Relaxed structures: Fm-3m Al(110) on Pa-3 CoS2(100)

8 cells of Al(110) on 3 of CoS2(100), with [001] along [011]; the film is strained by +3.8% and −2.1% in the plane and −0.1% along its normal. The learned potential PET-MAD placed the film on the substrate, for up to three pairs of terminations. DFT then relaxed up to 6 Å on each side of the interface, with the rest of the substrate held and the rest of the film rigid, and the same atoms of each slab alone.

The interface (Al72Co30S60), relaxed in r2SCAN+rVV10:
162
Lattice="5.5044 5.5044 0 -11.0087 5.5044 0 0 0 38.4" pbc="T T F"
S -0.604 2.148 6.633
S -7.653 4.901 6.633
S -2.148 4.901 6.633
S 3.356 4.901 6.633
S -6.108 7.653 6.633
S -0.604 7.653 6.633
Co 0 0 7.237
Co -2.752 2.752 7.237
Co 2.752 2.752 7.237
Co -5.504 5.504 7.237
Co 0 5.504 7.237
Co -2.752 8.257 7.237
S -4.901 3.356 7.84
S 0.604 3.356 7.84
S -8.86 6.108 7.84
S -3.356 6.108 7.84
S 2.148 6.108 7.84
S -4.901 8.86 7.84
S -0.604 0.604 9.385
S -2.148 3.356 9.385
S 3.356 3.356 9.385
S -6.108 6.108 9.385
S -0.604 6.108 9.385
S -2.148 8.86 9.385
Co -5.504 2.752 9.989
Co 0 2.752 9.989
Co -8.257 5.504 9.989
Co -2.752 5.504 9.989
Co 2.752 5.504 9.989
Co -5.504 8.257 9.989
S -3.356 2.148 10.592
S 2.149 2.149 10.592
S -4.901 4.901 10.592
S 0.604 4.901 10.592
S -3.356 7.653 10.592
S -4.901 10.405 10.592
S -0.604 2.148 12.137
S -7.653 4.901 12.137
S -2.148 4.901 12.137
S 3.356 4.901 12.137
S -6.108 7.653 12.137
S -0.604 7.653 12.137
Co 0 0 12.741
Co -2.752 2.752 12.741
Co 2.752 2.752 12.741
Co -5.504 5.504 12.741
Co 0 5.504 12.741
Co -2.752 8.257 12.741
S -4.901 3.356 13.345
S 0.604 3.356 13.345
S -8.86 6.108 13.345
S -3.356 6.108 13.345
S 2.148 6.108 13.345
S -4.901 8.86 13.345
S -0.595 0.594 14.868
S -2.156 3.353 14.908
S -6.098 6.112 14.885
S -0.602 6.119 14.888
S -7.64 8.862 14.873
S -2.138 8.859 14.884
Co 0.008 2.75 15.47
Co -8.226 5.489 15.495
Co -2.729 5.488 15.515
Co 2.773 5.48 15.504
Co -5.515 8.231 15.478
Co -0.025 8.236 15.485
S -3.407 2.164 16.113
S 2.13 2.168 16.081
S -4.869 4.879 16.112
S 0.632 4.891 16.105
S -3.384 7.666 16.096
S -4.867 10.376 16.093
S -0.748 1.992 17.527
S -6.142 7.609 17.595
S -0.675 7.623 17.619
S 3.501 4.846 17.687
S -7.511 4.89 17.733
S -2.014 4.885 17.737
Co -10.932 5.546 18.195
Co -5.409 5.595 18.186
Co 0.032 5.599 18.179
Co -8.168 8.287 18.197
Co -2.721 8.317 18.218
Co -2.691 2.794 18.351
S -8.866 6.304 18.729
S -3.42 6.336 18.832
S 2.052 6.281 18.853
S 0.907 3.682 19.075
S -4.636 9.127 19.161
S -4.687 3.737 19.29
Al -0.658 2.13 19.916
Al -0.336 6.653 20.474
Al -7.167 8.145 20.517
Al -2.734 3.834 20.61
Al -9.979 5.498 20.631
Al -5.252 6.079 20.565
Al -2.33 8.792 20.559
Al 1.981 4.79 20.721
Al -5.393 3.571 21.847
Al -2.724 6.372 21.897
Al -4.77 8.433 21.941
Al -0.528 4.341 22.032
Al 4.235 5.008 22.03
Al -7.521 5.662 21.961
Al 1.463 2.273 22.062
Al 2.096 7.09 22.069
Al -0.966 1.918 23.354
Al -3.029 3.978 23.374
Al -9.908 5.337 23.412
Al -5.099 5.979 23.362
Al -0.305 6.727 23.396
Al -7.152 8.088 23.42
Al -2.356 8.77 23.38
Al 1.806 4.66 23.48
Al 1.443 2.227 24.831
Al -5.443 3.616 24.789
Al -0.633 4.313 24.816
Al 4.205 4.995 24.817
Al -7.501 5.665 24.796
Al -2.708 6.372 24.777
Al 2.125 7.075 24.824
Al -4.751 8.416 24.791
Al -0.973 1.896 26.222
Al -3.037 3.96 26.222
Al 1.779 4.648 26.222
Al -9.917 5.336 26.222
Al -5.101 6.024 26.222
Al -0.285 6.712 26.222
Al -7.165 8.088 26.222
Al -2.349 8.777 26.222
Al 1.436 2.236 27.646
Al -5.444 3.612 27.646
Al -0.628 4.3 27.646
Al 4.188 4.988 27.646
Al -7.509 5.676 27.646
Al -2.692 6.364 27.646
Al 2.124 7.053 27.646
Al -4.756 8.429 27.646
Al -0.97 1.891 29.018
Al -3.034 3.955 29.018
Al 1.782 4.643 29.018
Al -9.914 5.331 29.018
Al -5.098 6.019 29.018
Al -0.282 6.707 29.018
Al -7.162 8.083 29.018
Al -2.346 8.771 29.018
Al 1.438 2.233 30.485
Al -5.442 3.609 30.485
Al -0.626 4.297 30.485
Al 4.191 4.985 30.485
Al -7.506 5.673 30.485
Al -2.69 6.361 30.485
Al 2.126 7.05 30.485
Al -4.754 8.426 30.485
Al -0.966 1.89 31.797
Al -3.03 3.954 31.797
Al 1.786 4.642 31.797
Al -9.911 5.33 31.797
Al -5.094 6.018 31.797
Al -0.278 6.706 31.797
Al -7.159 8.082 31.797
Al -2.342 8.77 31.797

The strained slab of Fm-3m Al(110) alone (Al72), relaxed in r2SCAN+rVV10:
72
Lattice="5.5044 5.5044 0 -11.0087 5.5044 0 0 0 25.6" pbc="T T F"
Al -1.142 1.73 7.156
Al -3.206 3.794 7.156
Al 1.611 4.482 7.156
Al -10.086 5.17 7.156
Al -5.27 5.858 7.156
Al -0.454 6.546 7.156
Al -7.334 7.922 7.156
Al -2.518 8.61 7.156
Al 1.267 2.073 8.489
Al -5.614 3.449 8.489
Al -0.797 4.138 8.489
Al 4.019 4.826 8.489
Al -7.678 5.513 8.489
Al -2.862 6.202 8.489
Al 1.955 6.89 8.489
Al -4.926 8.266 8.489
Al -1.142 1.729 9.952
Al -3.206 3.793 9.952
Al 1.611 4.481 9.952
Al -10.086 5.169 9.952
Al -5.27 5.857 9.952
Al -0.454 6.545 9.952
Al -7.334 7.922 9.952
Al -2.518 8.61 9.952
Al 1.267 2.073 11.353
Al -5.614 3.449 11.353
Al -0.797 4.137 11.353
Al 4.019 4.825 11.353
Al -7.678 5.513 11.353
Al -2.861 6.201 11.353
Al 1.955 6.889 11.353
Al -4.926 8.265 11.353
Al -1.142 1.729 12.793
Al -3.206 3.793 12.793
Al 1.611 4.481 12.793
Al -10.086 5.169 12.793
Al -5.27 5.857 12.793
Al -0.454 6.545 12.793
Al -7.334 7.921 12.793
Al -2.518 8.609 12.793
Al 1.267 2.069 14.217
Al -5.613 3.445 14.217
Al -0.797 4.133 14.217
Al 4.019 4.821 14.217
Al -7.677 5.509 14.217
Al -2.861 6.197 14.217
Al 1.955 6.885 14.217
Al -4.925 8.261 14.217
Al -1.139 1.724 15.589
Al -3.203 3.788 15.589
Al 1.613 4.476 15.589
Al -10.083 5.164 15.589
Al -5.267 5.852 15.589
Al -0.451 6.54 15.589
Al -7.331 7.916 15.589
Al -2.515 8.604 15.589
Al 1.269 2.066 17.056
Al -5.611 3.442 17.056
Al -0.795 4.13 17.056
Al 4.022 4.818 17.056
Al -7.675 5.506 17.056
Al -2.859 6.194 17.056
Al 1.957 6.882 17.056
Al -4.923 8.258 17.056
Al -1.135 1.722 18.368
Al -3.199 3.787 18.368
Al 1.617 4.475 18.368
Al -10.08 5.163 18.368
Al -5.263 5.851 18.368
Al -0.447 6.539 18.368
Al -7.327 7.915 18.368
Al -2.511 8.603 18.368
